Relaxed structures from a DFT study of interstitial Si at the Si core of the Frank partial of vacancy type in SiC (P63mc)

They can include metastable forms and reference structures, such as a clean host or a free molecule. Learned potentials proposed many of the starting structures, and made any amorphous part.

The defect in the dipole's cell (C360Si361), relaxed in r2SCAN:
721
Lattice="15.9459 -19.0004 0.0069 16.0182 19.0004 0.1043 0 0 12.3107" pbc="T T T"
Si 21.261 -10.89 0.047
C 14.19 -6.482 0.041
C 21.247 -9.003 0.053
Si 24.793 -8.052 0.075
C 19.469 -6.556 0.055
C 24.793 -6.182 0.08
Si 15.976 -5.929 0.051
Si 21.222 -5.881 0.064
Si 26.508 -5.273 0.083
C 16.022 -4.06 0.07
C 21.225 -4.022 0.072
C 10.706 -3.703 0.055
Si 17.785 -3.441 0.066
Si 22.96 -3.359 0.108
Si 12.545 -3.334 0.077
C 26.475 -3.33 0.092
C 17.86 -1.568 0.069
C 12.687 -1.509 0.143
Si 16.123 -0.937 0.093
Si 21.297 -0.936 0.078
Si 30.008 0.336 0.125
C 16.12 0.928 0.094
Si 14.385 1.547 0.145
C 8.986 2.861 0.112
C 14.29 3.405 0.121
Si 26.512 3.392 0.119
Si 10.731 3.74 0.135
Si 16.028 4.051 0.096
C 10.686 5.597 0.104
Si 7.116 5.741 0.066
C 16.008 5.923 0.088
Si 12.455 6.365 0.1
Si 17.768 6.564 0.078
C 7.123 7.646 0.068
C 12.465 8.241 0.09
Si 10.656 8.669 0.088
Si 15.992 9.064 0.082
C 10.658 10.548 0.082
Si 14.179 11.524 0.089
C 14.161 13.452 0.099
Si 28.204 -2.422 0.156
C 23.057 -1.498 0.169
Si 10.977 -0.87 0.204
C 24.684 3.121 0.152
C 28.22 -0.409 0.333
C 11.041 0.918 0.261
Si 9.222 1.022 0.383
Si 24.287 1.34 0.43
Si 6.36 0.229 1.232
C 7.997 -3.317 1.411
Si 4.462 -2.307 1.442
C 4.504 -0.359 1.374
C 16.782 -16.757 1.506
C 18.615 -14.203 1.533
C 13.225 -14.035 1.529
Si 15.026 -13.487 1.534
C 9.723 -11.078 1.535
Si 13.282 -10.813 1.548
C 7.941 -8.378 1.512
Si 11.512 -8.136 1.544
C 6.164 -5.673 1.488
Si 7.968 -5.221 1.47
C 2.635 -2.908 1.482
Si 0.809 0.315 1.491
Si 22.103 1.536 1.482
C 6.351 2.283 1.485
Si 2.665 2.875 1.491
Si 20.404 -13.522 1.554
C 15.036 -11.568 1.551
C 20.397 -11.592 1.577
Si 18.604 -10.999 1.566
C 18.592 -9.101 1.579
C 13.262 -8.923 1.558
C 23.92 -8.757 1.612
Si 16.825 -8.457 1.574
Si 22.113 -8.315 1.597
C 16.835 -6.569 1.588
C 22.11 -6.449 1.603
C 11.516 -6.257 1.555
Si 18.6 -5.943 1.594
Si 13.335 -5.826 1.581
Si 23.861 -5.731 1.623
C 18.629 -4.072 1.606
C 13.392 -3.979 1.613
C 23.835 -3.917 1.638
Si 15.176 -3.417 1.612
Si 20.376 -3.418 1.609
Si 9.815 -3.009 1.597
Si 25.481 -2.99 1.634
C 15.27 -1.554 1.637
C 20.447 -1.559 1.612
Si 18.701 -0.941 1.613
C 30.93 -0.32 1.648
C 18.663 0.924 1.587
Si 16.937 1.559 1.631
C 27.358 2.515 1.618
Si 29.182 3.023 1.626
Si 8.037 3.303 1.628
C 16.887 3.435 1.633
C 22.065 3.386 1.604
Si 18.632 4.053 1.612
C 8.027 5.212 1.616
C 23.921 5.667 1.649
C 13.369 5.833 1.639
C 18.637 5.928 1.616
Si 25.741 6.031 1.639
Si 9.774 6.089 1.637
Si 15.123 6.527 1.628
Si 20.409 6.508 1.612
C 9.793 7.971 1.627
Si 7.978 8.366 1.609
C 15.121 8.412 1.623
C 20.415 8.39 1.614
Si 23.986 8.735 1.627
Si 13.325 8.927 1.628
Si 18.653 9.072 1.615
C 13.316 10.824 1.626
C 18.642 10.97 1.612
Si 11.506 11.287 1.618
Si 22.199 11.418 1.609
Si 16.859 11.621 1.618
C 11.492 13.206 1.618
C 16.847 13.543 1.617
Si 13.231 14.046 1.64
Si 18.641 14.167 1.602
Si 14.989 16.733 1.628
C 29.14 -3.003 1.674
Si 24.192 -1.128 1.666
Si 13.544 -0.915 1.677
Si 27.203 0.512 1.726
C 13.564 0.925 1.7
C 11.676 3.317 1.682
Si 23.855 3.824 1.668
Si 13.407 3.984 1.66
C 9.948 -1.178 1.775
C 25.241 0.439 1.77
Si 11.826 1.504 1.772
C 8.765 -0.071 2.034
C 7.288 -0.564 2.611
Si 7.182 -2.51 2.907
Si 3.575 0.302 2.948
Si 8.844 -7.841 3.05
C 8.83 -5.944 3.026
Si 5.313 -4.948 3.022
C 5.349 -3.004 2.987
C 1.735 -0.33 3.009
C 21.237 0.912 3.03
C 3.588 2.235 3.02
Si 5.405 2.905 3.034
C 14.038 -16.693 3.061
Si 15.872 -16.1 3.051
C 15.909 -14.173 3.069
Si 17.71 -13.558 3.076
Si 12.374 -13.291 3.071
C 17.712 -11.639 3.099
C 12.377 -11.376 3.082
Si 15.939 -10.968 3.094
Si 21.261 -10.891 3.124
Si 10.632 -10.552 3.073
C 15.931 -9.073 3.107
C 21.247 -9.004 3.13
C 10.599 -8.664 3.077
Si 14.175 -8.36 3.1
Si 19.469 -8.439 3.121
C 19.474 -6.552 3.132
C 14.19 -6.484 3.117
Si 15.975 -5.929 3.128
Si 21.23 -5.875 3.14
Si 10.658 -5.565 3.093
C 16.02 -4.06 3.149
C 21.242 -4.009 3.146
C 10.705 -3.703 3.132
Si 17.782 -3.442 3.145
Si 21.339 -0.921 3.127
Si 19.508 1.55 3.11
C 19.477 3.421 3.149
Si 21.227 4.004 3.14
C 5.381 4.867 3.084
Si 7.115 5.741 3.143
C 7.123 7.647 3.144
C 21.301 10.848 3.149
Si 19.537 11.583 3.149
C 19.531 13.502 3.14
Si 17.737 16.743 3.129
Si 24.796 -8.054 3.156
C 24.798 -6.185 3.162
Si 26.519 -5.28 3.167
Si 12.544 -3.333 3.155
Si 22.981 -3.328 3.171
C 26.486 -3.347 3.173
Si 28.162 -2.361 3.189
C 17.852 -1.569 3.154
C 12.687 -1.509 3.221
C 23.141 -1.426 3.198
Si 16.118 -0.937 3.176
C 28.054 -0.274 3.237
Si 29.969 0.348 3.183
C 16.109 0.927 3.18
Si 14.379 1.547 3.227
C 8.987 2.861 3.19
C 24.683 3.092 3.202
Si 26.532 3.328 3.165
C 14.288 3.406 3.2
Si 10.732 3.74 3.213
Si 16.026 4.052 3.176
C 26.591 5.256 3.166
C 10.686 5.597 3.181
C 16.007 5.924 3.167
C 21.265 5.861 3.156
Si 23.062 6.344 3.176
Si 12.455 6.364 3.177
Si 17.767 6.566 3.157
C 12.465 8.239 3.168
C 23.069 8.216 3.166
C 17.767 8.457 3.155
Si 10.657 8.67 3.164
Si 21.315 8.959 3.156
Si 15.99 9.066 3.16
C 10.661 10.551 3.157
C 15.976 10.966 3.158
Si 14.176 11.529 3.165
C 14.156 13.462 3.172
Si 15.934 14.171 3.158
C 15.915 16.102 3.16
Si 10.977 -0.869 3.283
C 11.043 0.918 3.34
Si 24.459 1.267 3.42
Si 9.223 1.022 3.461
Si 6.36 0.229 4.308
C 4.502 -0.359 4.447
Si 7.968 -5.221 4.548
C 7.997 -3.317 4.489
Si 4.462 -2.307 4.518
Si 22.147 1.514 4.514
C 16.784 -16.755 4.584
C 18.616 -14.202 4.611
C 13.228 -14.029 4.609
Si 15.029 -13.484 4.612
Si 20.404 -13.522 4.631
C 15.038 -11.566 4.629
C 9.723 -11.079 4.605
Si 18.605 -10.998 4.642
Si 13.283 -10.812 4.623
C 13.263 -8.922 4.633
Si 16.826 -8.456 4.649
C 7.942 -8.377 4.59
Si 11.512 -8.133 4.619
C 11.516 -6.255 4.631
C 6.164 -5.673 4.567
C 2.636 -2.908 4.558
Si 0.799 0.319 4.557
C 6.35 2.283 4.562
Si 2.665 2.876 4.568
C 20.397 -11.593 4.654
C 18.593 -9.099 4.655
C 23.92 -8.759 4.689
Si 22.114 -8.313 4.674
C 16.838 -6.568 4.664
C 22.113 -6.445 4.68
Si 18.604 -5.94 4.671
Si 13.335 -5.826 4.657
Si 23.862 -5.721 4.696
C 18.637 -4.067 4.682
C 13.391 -3.979 4.69
C 23.838 -3.899 4.707
Si 15.174 -3.417 4.691
Si 20.387 -3.411 4.68
Si 9.815 -3.009 4.675
Si 25.491 -2.982 4.712
C 29.115 -2.951 4.721
C 15.266 -1.554 4.717
C 20.477 -1.55 4.669
Si 18.717 -0.941 4.682
C 30.903 -0.312 4.708
C 18.673 0.923 4.658
Si 16.943 1.559 4.707
C 27.36 2.536 4.703
Si 29.185 3.033 4.705
Si 8.037 3.303 4.705
C 16.887 3.435 4.712
C 22.08 3.363 4.664
Si 23.865 3.809 4.728
Si 13.407 3.984 4.74
Si 18.631 4.054 4.692
C 8.027 5.213 4.693
C 23.924 5.657 4.715
C 13.37 5.833 4.718
C 18.635 5.929 4.695
Si 25.743 6.026 4.701
Si 9.774 6.089 4.714
Si 15.123 6.527 4.707
Si 20.406 6.513 4.694
C 9.793 7.971 4.704
Si 7.978 8.364 4.686
C 15.122 8.411 4.701
C 20.412 8.393 4.695
Si 23.987 8.737 4.703
Si 13.326 8.924 4.704
Si 18.652 9.073 4.694
C 13.316 10.819 4.699
C 18.642 10.97 4.69
Si 11.509 11.284 4.698
Si 22.199 11.419 4.687
Si 16.859 11.62 4.695
C 11.496 13.201 4.7
C 16.848 13.542 4.692
Si 13.223 14.063 4.704
Si 18.642 14.167 4.678
Si 14.978 16.744 4.698
Si 24.22 -1.105 4.759
Si 13.542 -0.915 4.757
Si 27.191 0.532 4.761
C 13.564 0.925 4.783
C 11.676 3.318 4.761
C 9.947 -1.178 4.853
C 25.256 0.463 4.908
Si 11.826 1.504 4.853
C 8.764 -0.071 5.111
C 7.286 -0.563 5.688
Si 7.181 -2.51 5.985
Si 3.577 0.303 6.019
C 14.045 -16.682 6.14
Si 15.879 -16.094 6.13
C 15.913 -14.167 6.148
Si 12.378 -13.274 6.146
Si 10.633 -10.543 6.143
Si 8.844 -7.838 6.127
C 8.83 -5.942 6.104
Si 5.312 -4.947 6.1
C 5.348 -3.004 6.064
C 1.739 -0.329 6.073
C 21.244 0.911 6.086
C 3.59 2.236 6.096
Si 5.406 2.906 6.111
Si 17.713 -13.554 6.153
C 17.715 -11.636 6.176
C 12.38 -11.363 6.161
Si 15.941 -10.964 6.17
Si 21.261 -10.89 6.201
C 15.932 -9.07 6.183
C 21.247 -9.003 6.206
C 10.599 -8.658 6.151
Si 14.176 -8.357 6.176
Si 19.469 -8.438 6.198
Si 24.796 -8.055 6.23
C 19.475 -6.55 6.209
C 14.191 -6.482 6.193
C 24.798 -6.186 6.233
Si 15.976 -5.928 6.204
Si 21.23 -5.872 6.217
Si 10.658 -5.565 6.17
Si 26.519 -5.283 6.247
C 16.023 -4.059 6.225
C 21.245 -4.004 6.221
C 10.705 -3.703 6.21
Si 17.785 -3.44 6.22
Si 12.544 -3.333 6.233
Si 22.985 -3.324 6.247
C 17.858 -1.567 6.222
Si 16.122 -0.937 6.25
Si 21.345 -0.918 6.198
C 28.087 -0.247 6.247
Si 19.522 1.547 6.177
C 19.486 3.419 6.223
Si 26.531 3.384 6.217
Si 21.241 3.992 6.209
C 5.382 4.868 6.162
C 26.591 5.293 6.233
Si 7.116 5.741 6.22
C 16.009 5.922 6.246
C 21.27 5.853 6.228
Si 23.065 6.34 6.248
Si 17.768 6.564 6.237
C 7.123 7.646 6.221
C 12.465 8.24 6.246
C 23.07 8.214 6.241
C 17.768 8.455 6.234
Si 10.657 8.669 6.242
Si 21.316 8.959 6.234
Si 15.992 9.064 6.238
C 10.66 10.548 6.235
C 21.301 10.848 6.227
C 15.978 10.963 6.234
Si 14.179 11.523 6.232
Si 19.537 11.583 6.227
C 14.16 13.449 6.226
C 19.53 13.503 6.218
Si 15.933 14.17 6.229
C 15.912 16.103 6.227
Si 17.736 16.744 6.2
C 26.486 -3.347 6.255
Si 28.162 -2.365 6.265
C 12.685 -1.509 6.3
C 23.151 -1.42 6.275
Si 29.976 0.363 6.255
C 16.124 0.928 6.261
Si 14.387 1.547 6.308
C 8.986 2.861 6.267
C 24.695 3.117 6.272
C 14.291 3.405 6.28
Si 10.731 3.74 6.291
Si 16.029 4.05 6.256
C 10.686 5.597 6.259
Si 12.455 6.364 6.255
Si 10.976 -0.87 6.361
C 11.04 0.918 6.418
Si 9.221 1.022 6.539
Si 24.42 1.3 6.491
Si 6.358 0.23 7.385
C 4.499 -0.358 7.524
C 6.163 -5.671 7.644
Si 7.967 -5.22 7.625
C 7.996 -3.317 7.566
C 2.632 -2.907 7.633
Si 4.46 -2.307 7.595
Si 0.823 0.32 7.624
Si 22.174 1.519 7.554
C 6.35 2.283 7.64
Si 2.671 2.88 7.646
C 16.792 -16.748 7.662
C 18.62 -14.198 7.688
C 13.235 -14.009 7.686
Si 15.037 -13.472 7.689
Si 20.407 -13.519 7.709
C 15.042 -11.557 7.706
C 20.399 -11.591 7.732
C 9.719 -11.053 7.677
Si 18.607 -10.995 7.719
Si 13.289 -10.801 7.699
C 18.593 -9.097 7.731
C 13.264 -8.914 7.71
Si 16.826 -8.455 7.727
C 7.939 -8.373 7.667
Si 11.511 -8.133 7.697
C 16.837 -6.567 7.742
C 11.516 -6.255 7.71
Si 18.603 -5.941 7.748
Si 13.335 -5.826 7.735
C 20.461 -1.55 7.732
Si 27.112 0.67 7.66
C 18.708 0.924 7.745
C 27.349 2.627 7.749
C 22.093 3.363 7.738
C 23.919 -8.76 7.765
Si 22.113 -8.315 7.75
C 22.11 -6.449 7.756
Si 23.861 -5.731 7.768
C 18.635 -4.069 7.757
C 13.392 -3.979 7.768
C 23.838 -3.917 7.774
Si 15.176 -3.418 7.767
Si 20.383 -3.413 7.755
Si 9.815 -3.009 7.753
Si 25.485 -2.994 7.797
C 29.142 -3.038 7.76
C 15.27 -1.555 7.792
Si 24.218 -1.108 7.846
Si 13.544 -0.916 7.833
Si 18.715 -0.942 7.754
C 30.948 -0.31 7.765
Si 16.963 1.558 7.79
Si 29.196 3.056 7.778
Si 8.037 3.304 7.782
C 11.676 3.317 7.838
C 16.897 3.433 7.791
Si 23.878 3.816 7.798
Si 13.407 3.984 7.817
Si 18.643 4.049 7.77
C 8.027 5.213 7.77
C 23.927 5.666 7.791
C 13.369 5.833 7.796
C 18.641 5.924 7.774
Si 9.774 6.089 7.792
Si 25.737 6.069 7.763
Si 15.123 6.527 7.785
Si 20.414 6.502 7.773
C 9.793 7.971 7.782
Si 7.978 8.364 7.763
C 15.122 8.411 7.779
C 20.417 8.386 7.773
Si 23.984 8.743 7.778
Si 13.326 8.926 7.782
Si 18.654 9.07 7.772
C 13.318 10.823 7.776
C 18.642 10.969 7.767
Si 11.506 11.28 7.776
Si 22.198 11.421 7.765
Si 16.858 11.62 7.772
C 11.49 13.194 7.782
C 16.844 13.542 7.768
Si 13.235 14.023 7.76
Si 18.64 14.168 7.755
Si 14.985 16.731 7.773
C 9.946 -1.178 7.931
C 25.247 0.472 7.946
C 13.564 0.924 7.858
Si 11.826 1.504 7.929
C 8.763 -0.071 8.189
C 7.285 -0.563 8.766
C 5.347 -3.003 9.142
Si 7.18 -2.51 9.062
Si 3.577 0.304 9.101
C 14.08 -16.631 9.22
Si 15.901 -16.062 9.21
C 15.926 -14.147 9.226
Si 17.721 -13.544 9.232
Si 12.392 -13.246 9.221
C 12.39 -11.345 9.238
Si 15.943 -10.962 9.249
Si 10.632 -10.545 9.226
C 10.598 -8.66 9.232
Si 8.843 -7.838 9.205
C 8.83 -5.943 9.182
Si 10.657 -5.565 9.248
Si 5.311 -4.947 9.178
C 1.737 -0.327 9.158
C 21.36 0.91 9.189
C 3.591 2.237 9.175
Si 5.407 2.907 9.19
C 5.383 4.869 9.24
C 17.719 -11.63 9.254
Si 21.262 -10.889 9.28
C 15.932 -9.069 9.262
C 21.247 -9.002 9.286
Si 14.175 -8.356 9.256
Si 19.467 -8.44 9.277
Si 24.789 -8.059 9.312
C 19.47 -6.555 9.287
C 14.19 -6.481 9.272
C 24.783 -6.194 9.316
Si 15.976 -5.929 9.283
Si 21.224 -5.88 9.294
Si 26.492 -5.31 9.336
C 16.023 -4.06 9.302
C 21.232 -4.021 9.296
C 10.706 -3.703 9.288
Si 17.785 -3.442 9.298
Si 22.97 -3.359 9.308
C 26.441 -3.407 9.349
Si 12.545 -3.334 9.31
Si 28.169 -2.605 9.321
C 17.861 -1.569 9.299
C 23.073 -1.5 9.289
Si 16.124 -0.939 9.326
Si 21.328 -0.936 9.257
C 16.121 0.926 9.331
Si 19.576 1.546 9.264
C 8.986 2.861 9.345
C 24.721 3.145 9.337
C 19.502 3.414 9.304
Si 26.537 3.532 9.26
Si 21.262 3.971 9.297
Si 16.03 4.05 9.331
C 26.596 5.381 9.291
C 10.686 5.597 9.337
Si 7.116 5.741 9.298
C 21.279 5.839 9.311
C 16.009 5.922 9.322
Si 23.071 6.339 9.326
Si 12.454 6.365 9.333
Si 17.769 6.563 9.313
C 7.123 7.647 9.3
C 12.465 8.241 9.323
C 23.073 8.213 9.32
C 17.768 8.455 9.311
Si 10.656 8.669 9.32
Si 21.318 8.958 9.311
Si 15.991 9.065 9.316
C 10.657 10.548 9.315
C 21.302 10.848 9.304
C 15.977 10.965 9.312
Si 14.177 11.526 9.317
Si 19.537 11.583 9.305
C 14.154 13.459 9.318
C 19.528 13.503 9.295
Si 15.931 14.169 9.31
C 15.913 16.101 9.306
Si 17.736 16.745 9.28
C 12.686 -1.51 9.377
Si 10.976 -0.87 9.438
Si 28.027 -0.334 9.384
Si 30.163 0.43 9.352
Si 14.386 1.547 9.381
C 14.292 3.405 9.356
Si 10.731 3.74 9.368
C 11.04 0.917 9.494
Si 9.221 1.022 9.616
Si 25.048 1.353 9.621
Si 6.358 0.23 10.464
C 7.996 -3.317 10.644
C 4.5 -0.358 10.604
C 26.747 1.378 10.568
C 16.796 -16.749 10.741
C 7.941 -8.376 10.745
C 6.163 -5.672 10.721
Si 7.967 -5.22 10.703
C 2.633 -2.907 10.713
Si 4.46 -2.307 10.674
Si 0.835 0.319 10.733
C 6.35 2.283 10.718
Si 2.673 2.88 10.726
C 18.62 -14.198 10.767
C 13.226 -14.011 10.763
Si 15.032 -13.474 10.768
Si 20.407 -13.519 10.788
C 15.041 -11.559 10.785
C 20.399 -11.591 10.811
C 9.722 -11.068 10.766
Si 18.606 -10.996 10.799
Si 13.288 -10.801 10.783
C 18.592 -9.099 10.812
C 13.264 -8.915 10.792
C 23.918 -8.761 10.846
Si 16.825 -8.456 10.806
Si 22.114 -8.312 10.83
Si 11.511 -8.134 10.777
C 16.836 -6.568 10.821
C 22.111 -6.442 10.836
C 11.516 -6.256 10.788
Si 18.601 -5.942 10.827
Si 13.335 -5.827 10.813
C 18.634 -4.069 10.836
C 13.393 -3.979 10.845
Si 15.176 -3.418 10.845
Si 20.385 -3.417 10.835
Si 9.815 -3.009 10.83
C 20.471 -1.551 10.821
Si 18.717 -0.943 10.834
C 18.698 0.922 10.805
Si 22.147 1.45 10.781
C 27.303 2.749 10.801
C 22.111 3.316 10.836
Si 18.64 4.049 10.844
C 8.027 5.213 10.849
C 18.64 5.925 10.848
Si 20.413 6.505 10.845
Si 7.977 8.364 10.843
C 20.416 8.388 10.847
Si 18.654 9.071 10.848
C 18.642 10.969 10.845
Si 22.198 11.42 10.842
C 16.844 13.543 10.848
Si 18.64 14.168 10.834
Si 23.862 -5.706 10.854
C 23.836 -3.878 10.867
C 29.137 -3.024 10.9
Si 25.469 -2.868 10.876
C 15.27 -1.555 10.869
Si 23.922 -1.078 10.893
Si 13.545 -0.916 10.91
C 30.978 -0.312 10.895
C 13.564 0.924 10.933
Si 16.957 1.557 10.854
Si 29.188 3.054 10.86
Si 8.037 3.304 10.86
C 11.676 3.317 10.915
C 16.894 3.433 10.865
Si 23.884 3.801 10.884
Si 13.407 3.984 10.893
C 23.927 5.653 10.872
C 13.369 5.833 10.872
Si 25.74 6.047 10.865
Si 9.774 6.089 10.87
Si 15.123 6.527 10.861
C 9.793 7.971 10.86
C 15.122 8.411 10.856
Si 23.986 8.739 10.859
Si 13.327 8.926 10.861
C 13.319 10.822 10.858
Si 11.508 11.278 10.857
Si 16.858 11.62 10.85
C 11.494 13.188 10.861
Si 13.234 14.028 10.876
Si 14.989 16.731 10.852
C 9.947 -1.178 11.008
C 23.906 0.759 10.97
Si 11.826 1.504 11.005
C 8.763 -0.071 11.266
Si 26.95 -0.21 11.355
C 7.285 -0.563 11.844
Si 7.181 -2.51 12.14
C 5.347 -3.004 12.219
C 1.751 -0.329 12.249
Si 3.582 0.303 12.185
C 14.029 -16.7 12.29
Si 15.874 -16.1 12.282
C 15.909 -14.172 12.302
Si 17.711 -13.557 12.309
Si 12.376 -13.276 12.307
C 17.713 -11.638 12.332
C 12.38 -11.366 12.315
Si 15.94 -10.966 12.329
Si 10.632 -10.55 12.309
C 15.931 -9.071 12.341
C 10.598 -8.663 12.311
Si 14.175 -8.358 12.336
Si 8.843 -7.84 12.284
C 8.83 -5.944 12.259
Si 10.658 -5.565 12.326
Si 5.312 -4.947 12.255
C 21.213 0.902 12.297
C 3.592 2.236 12.255
Si 5.407 2.906 12.269
C 5.382 4.868 12.318
Si 19.467 -8.441 12.355
Si 19.502 1.546 12.352
C 19.485 3.418 12.38
Si 21.244 3.987 12.367
C 26.587 5.293 12.412
C 21.272 5.849 12.38
Si 23.067 6.337 12.405
C 23.072 8.211 12.398
C 17.768 8.455 12.388
Si 21.317 8.958 12.387
C 21.302 10.847 12.382
C 15.978 10.964 12.391
Si 19.537 11.583 12.382
C 19.529 13.503 12.373
Si 15.934 14.169 12.392
C 15.915 16.101 12.39
Si 17.739 16.744 12.362
